Relaxed structures: amorphous Co41Fe28B20W11

A learned potential made each cell by melting and quenching, and DFT then relaxed it at 0 K.

A cell of the glass, with its volume free (B20Co40Fe28W11), relaxed in r2SCAN:
99
Lattice="10.1475 0 0 0 10.1475 0 0 0 10.1475" pbc="T T T"
Co 3.439 5.179 0.238
B 5.186 8.406 0.615
Co 3.365 7.464 0.698
B 8.136 9.299 0.831
Fe 10.143 10.017 0.904
Fe 6.322 2.505 0.971
Co 9.593 4.681 1.025
B 8.452 2.841 1.077
Fe 1.455 6.126 1.059
Fe 7.067 7.533 1.095
Co 3.756 9.701 1.134
Co 1.972 1.096 1.241
Fe 9.618 7.561 1.224
Co 1.849 3.76 1.292
Co 5.178 6.22 1.493
Fe 6.267 9.972 1.59
Fe 6.99 4.766 1.66
Fe 8.361 0.96 1.999
Co 4.404 3.959 2.004
Co 4.494 1.562 2.229
Co 0.071 2.457 2.2
Fe 1.752 8.396 2.231
B 6.627 1.553 2.836
Co 3.179 6.103 2.848
Fe 8.783 5.992 2.872
Fe 4.819 8.256 2.889
Co 8.109 8.839 2.918
B 0.239 4.267 3.126
W 8.229 3.346 3.299
Co 6.67 6.887 3.333
B 10.06 8.36 3.253
Fe 0.484 0.449 3.42
W 2.268 2.655 3.412
B 5.368 5.262 3.358
W 3.014 10.111 3.487
Fe 0.777 6.506 3.622
Co 5.812 3.093 3.793
Fe 5.534 0.244 3.946
B 3.191 7.883 4.216
B 9.331 9.414 4.418
Co 3.921 4.376 4.464
W 7.912 0.951 4.626
Co 1.536 4.65 4.578
Co 6.806 5.215 4.93
B 2.614 6.322 4.918
Co 4.04 1.842 4.952
Co 4.722 6.695 4.953
Fe 0.016 2.578 5.059
W 8.864 7.365 5.125
Fe 6.581 8.585 5.05
Fe 9.366 4.931 5.159
W 1.265 8.554 5.167
Fe 1.922 0.958 5.533
Co 7.679 3.155 5.801
Fe 4.11 9.534 5.859
Fe 9.868 0.207 6.139
B 3.494 5.31 6.249
Co 6.107 1.068 6.3
Fe 2.388 3.322 6.255
W 5.235 3.51 6.32
B 7.019 6.728 6.395
Fe 3.206 7.504 6.637
Co 1.39 5.741 6.739
Co 5.63 8.098 7.11
Co 7.908 9.234 7.092
Co 5.213 5.849 7.222
B 9.913 8.519 7.206
Co 9.78 3.832 7.267
Fe 8.434 1.788 7.477
Co 0.971 1.886 7.472
Co 7.355 4.828 7.485
Fe 8.957 6.563 7.469
Co 1.851 9.597 7.539
W 3.663 1.404 7.623
B 1.209 7.585 7.625
B 5.329 9.967 7.677
B 6.858 0.558 8.116
Co 3.637 4.175 8.081
B 6.993 7.018 8.209
Co 6.017 2.447 8.402
Co 9.878 0.079 8.581
Co 2.783 6.569 8.688
Co 3.953 8.892 8.745
Fe 1.465 4.337 8.938
B 9.45 4.732 9.009
B 1.507 0.842 9.213
Co 0.34 6.441 9.226
Co 8.831 8.311 9.242
Co 6.577 8.99 9.238
Co 5.284 6.934 9.338
Co 7.987 3.471 9.413
B 3.056 0.345 9.616
W 5.692 4.566 9.567
Co 7.965 5.973 9.748
Fe 5.209 0.659 9.76
Fe 7.932 0.949 9.818
Fe 1.555 8.603 9.751
W 0.132 2.447 9.869
W 3.604 2.617 10.076

A cell of the glass, with its volume free (B20Co42Fe28W11), relaxed in r2SCAN:
101
Lattice="10.2225 0 0 0 10.2225 0 0 0 10.2225" pbc="T T T"
B 6.706 7.889 0.036
B 9.275 3.983 0.269
Co 8.746 7.741 0.304
Fe 7.008 4.104 0.439
Fe 0.004 5.79 0.374
Fe 7.272 0.003 0.702
Fe 9.647 10.046 0.848
B 3.797 0.912 0.937
Co 9.04 2.117 0.865
Co 1.906 10.107 0.882
Co 3.326 7.834 1.098
Fe 0.901 3.649 1.176
B 0.756 1.53 1.262
Co 0.638 8.066 1.273
B 5.419 0.598 1.535
B 2.9 4.075 1.616
Fe 7.238 6.331 1.572
Co 6.898 2.157 1.83
W 4.511 5.585 1.999
Fe 1.868 6.13 2.043
Fe 4.695 2.884 2.064
B 9.486 6.613 2.148
Fe 5.712 8.157 2.073
Co 8.848 4.367 2.257
Co 2.426 1.868 2.379
Co 8.393 8.522 2.448
B 2.096 8.681 2.523
Fe 3.903 9.783 2.505
Co 8.587 0.805 2.832
Fe 0.523 0.054 2.993
Co 0.006 2.529 3.055
Fe 6.6 4.382 3.064
B 5.942 6.459 3.507
W 6.337 0.139 3.575
Co 0.504 5.083 3.639
Co 2.647 4.115 3.661
Co 3.273 7.376 3.652
W 0.451 7.708 3.806
Co 4.122 1.499 4.079
Co 7.49 2.508 4.111
W 8.318 6.257 4.068
Co 6.728 8.047 4.345
Co 2.414 9.851 4.268
B 5.463 3.075 4.379
Fe 4.758 5.07 4.488
Fe 8.686 9.31 4.613
W 1.763 1.972 4.879
Fe 9.278 3.816 4.935
Co 9.662 1.303 5.026
B 2.007 6.131 4.956
B 0.474 9.722 5.06
W 4.604 9.022 5.241
B 7.73 0.849 5.258
B 5.817 6.643 5.443
Co 6.923 4.482 5.604
Fe 1.832 8.141 5.729
Co 5.813 1.521 5.83
Co 3.861 3.147 5.804
Co 1.386 4.224 5.917
B 3.202 4.993 5.866
Fe 10.129 6.176 5.905
Co 3.801 6.846 5.991
Co 3.473 0.72 6.337
Fe 6.944 9.517 6.303
Co 7.912 2.492 6.517
Co 7.684 6.928 6.542
Fe 9.623 8.423 6.556
Fe 1.22 0.122 6.921
Fe 0.082 2.57 6.956
Fe 9.038 0.484 7.221
Co 8.781 4.759 7.166
W 5.249 5.228 7.273
Fe 1.797 6.257 7.351
Co 3.14 8.609 7.508
Co 2.244 2.323 7.569
B 1.133 8.251 7.676
Fe 5.165 0.013 7.803
W 5.504 7.754 7.77
Co 4.72 2.465 7.89
Co 3.064 4.419 7.98
Co 6.765 3.691 8.321
Fe 9.692 6.822 8.436
Co 7.022 1.238 8.464
B 3.601 6.535 8.456
W 7.818 8.891 8.595
Fe 8.816 2.762 8.846
Fe 0.689 4.257 8.764
W 2.964 0.234 9.007
Co 7.246 6.22 9.017
Co 0.106 9.265 9.009
B 8.732 4.912 9.172
Co 0.576 1.472 9.32
B 3.79 8.122 9.333
B 8.789 0.669 9.386
Co 1.816 7.576 9.435
Co 4.784 4.194 9.83
Co 5.351 1.699 10.022
W 2.894 2.662 10.013
Co 2.655 5.4 10.13
Fe 5.091 6.579 10.084
Co 5.183 9.309 10.142

A cell of the glass, with its volume free (B20Co40Fe28W11), relaxed in r2SCAN:
99
Lattice="10.1577 0 0 0 10.1577 0 0 0 10.1577" pbc="T T T"
W 3.384 8.168 0.008
B 4.01 1.878 0.142
W 9.224 7.448 0.213
Fe 1.437 6.408 0.29
Fe 7.493 0.059 0.463
Fe 10.085 0.137 0.484
Co 2.315 0.522 0.523
B 1.52 4.24 0.55
Fe 6.086 5.261 0.474
Co 8.574 2.279 0.607
Fe 6.011 2.475 0.614
W 9.379 4.755 0.814
Fe 3.452 5.46 0.986
B 5.213 9.319 1.019
Co 3.008 3.004 1.399
Fe 1.185 8.521 1.557
B 4.841 4.018 1.662
Co 4.875 7.37 1.662
Co 4.6 0.942 1.828
Co 7.236 6.697 1.87
B 9.044 0.868 2.133
Co 7.2 3.938 2.114
B 0.404 6.722 2.113
W 0.693 2.397 2.175
Fe 8.615 8.824 2.249
Co 1.182 4.866 2.411
Co 3.362 9.298 2.383
Fe 7.04 1.141 2.641
B 8.647 2.594 2.565
Co 6.198 9.071 2.728
Fe 2.56 6.942 2.875
Fe 5.178 5.618 3.025
Co 8.994 5.954 3.018
Fe 0.585 10.155 3.021
Co 2.845 1.662 3.539
W 5.192 2.789 3.469
Co 3.188 4.358 3.518
B 7.473 2.838 3.951
Co 9.335 3.913 3.963
Co 4.517 7.857 4.067
Fe 4.76 0.248 4.241
Fe 7.084 7.34 4.175
W 10.124 7.943 4.162
Fe 9.072 1.46 4.266
Fe 7.062 4.922 4.276
Co 0.896 5.685 4.512
Fe 2.38 9.546 4.501
Co 8.041 9.613 4.462
B 1.057 1.229 4.563
Fe 1.383 3.297 4.649
B 3.762 6.052 4.552
B 3.516 2.993 5.132
Co 6.585 1.394 5.219
Co 4.96 4.486 5.297
Co 2.359 7.358 5.362
Fe 8.83 6.011 5.514
Co 5.935 8.927 5.742
Fe 0.197 9.832 5.786
B 3.883 8.747 5.885
Co 7.754 3.389 6.047
Co 2.429 1.489 6.1
Co 10.087 2.108 6.182
W 2.602 4.994 6.227
Co 4.553 6.789 6.336
Co 10.119 4.432 6.356
W 8.211 8.156 6.472
Co 6.731 5.832 6.652
W 4.618 0.637 6.917
Fe 8.27 0.81 6.87
Fe 0.463 7.49 6.927
B 6.182 2.285 7.008
Co 2.275 9.164 7.006
Co 4.079 3.188 7.182
B 4.838 4.981 7.222
B 8.382 4.919 7.317
Co 1.49 3.16 7.514
B 6.202 7.599 7.524
Co 4.471 8.545 7.945
Fe 2.631 6.84 8.047
Co 6.686 9.58 8.007
W 0.816 0.69 8.098
Co 6.38 3.942 8.22
Fe 9.007 3.195 8.36
Fe 0.24 5.423 8.481
B 5.121 2.169 8.607
Fe 8.949 9.206 8.627
Co 2.992 1.766 8.663
B 2.97 9.905 8.718
Co 7.101 1.636 8.803
Fe 5.004 6.218 8.781
Co 2.492 4.632 8.918
Co 7.851 5.775 9.042
B 9.053 1.176 9.13
Co 1.083 8.556 9.179
Fe 4.911 0.249 9.518
Co 4.422 3.814 9.648
Co 0.784 2.59 9.818
B 7.536 3.813 9.937
W 6.463 7.973 9.872

A cell of the glass, with its volume free (B20Co42Fe28W11), relaxed in r2SCAN:
101
Lattice="10.2362 0 0 0 10.2362 0 0 0 10.2362" pbc="T T T"
Fe 6.023 1.916 0.226
Fe 3.805 2.992 0.176
B 6.29 7.774 0.235
Co 2.513 6.992 0.376
Fe 5.972 9.803 0.425
Co 3.583 0.152 0.996
B 1.977 3.986 0.97
B 9.623 9.465 1.039
Co 8.127 0.617 1.219
Co 0.725 5.675 1.276
Co 0.984 0.539 1.498
B 2.656 8.698 1.539
Co 4.693 7.57 1.606
Co 8.452 4.613 1.75
B 9.146 6.562 1.691
Fe 9.944 2.577 1.834
Fe 3.425 5.183 1.759
Fe 6.568 6.151 1.9
W 7.868 8.404 1.907
Fe 2.555 2.206 1.986
W 5.494 3.887 1.989
Fe 0.508 8.119 2.157
Co 4.883 1.51 2.425
Co 7.564 2.5 2.511
Co 5.026 9.412 2.738
Co 1.392 4.116 2.853
Co 2.746 7.208 2.954
Co 9.653 10.2 3.121
Fe 6.918 0.327 3.42
W 2.261 9.806 3.503
Co 3.64 3.509 3.731
Fe 7.101 4.619 3.826
B 2.787 5.325 3.84
Co 4.813 5.869 3.781
Co 8.489 6.632 3.762
Co 9.438 4.003 3.856
B 3.374 1.511 3.969
W 0.66 6.279 3.993
Fe 6.399 7.723 3.982
W 1.147 1.896 4.131
B 0.214 8.639 4.171
Co 5.801 2.521 4.356
Fe 8.782 1.649 4.612
Co 4.177 8.254 4.579
Co 4.721 0.284 4.826
Fe 8.379 9.207 4.886
Fe 1.905 8.268 5.438
B 3.321 2.571 5.457
W 1.6 4.19 5.451
B 6.702 5.446 5.566
Co 3.104 6.343 5.602
Co 0.324 10.159 5.583
B 9.563 3.36 5.741
Co 6.89 0.974 5.859
Fe 7.364 3.388 5.893
Fe 9.087 5.351 5.875
Co 2.674 0.705 6.045
Fe 4.704 4.333 5.983
Fe 9.905 7.729 6.009
Co 5.333 6.831 6.086
Fe 6.148 9.065 6.062
Co 7.649 7.215 6.161
B 1.04 6.169 6.315
Co 0.49 2.12 6.527
Co 4.92 1.959 6.657
Co 3.965 8.665 7.007
B 1.711 9.438 7.065
B 2.552 5.224 7.227
B 8.036 8.817 7.357
W 8.722 0.881 7.497
W 2.648 2.876 7.629
Co 8.731 3.688 7.823
W 6.808 5.331 7.77
Fe 0.653 4.577 7.88
Co 4.174 6.261 7.982
Fe 10.102 9.067 7.954
Fe 9.258 6.521 8.102
W 1.83 7.326 8.065
Fe 6.69 2.426 8.151
Co 6.251 10.21 8.173
Co 1.496 0.786 8.284
Co 6.292 7.763 8.332
B 0.001 2.383 8.452
Co 4.825 3.833 8.491
B 2.752 9.419 8.461
W 4.11 0.91 8.811
Fe 2.599 4.906 9.417
B 7.59 0.817 9.501
B 0.805 6.002 9.484
Co 8.096 9.034 9.501
Co 4.178 8.436 9.55
Fe 9.915 0.615 9.771
Co 9.417 4.837 9.832
Co 8.616 2.564 9.95
Co 1.136 2.722 9.982
Fe 6.894 4.193 10.122
Fe 5.082 5.885 10.062
Co 7.754 6.469 10.111
Co 1.612 9.198 10.083
B 2.218 1.126 10.152
Fe 9.998 7.628 10.162
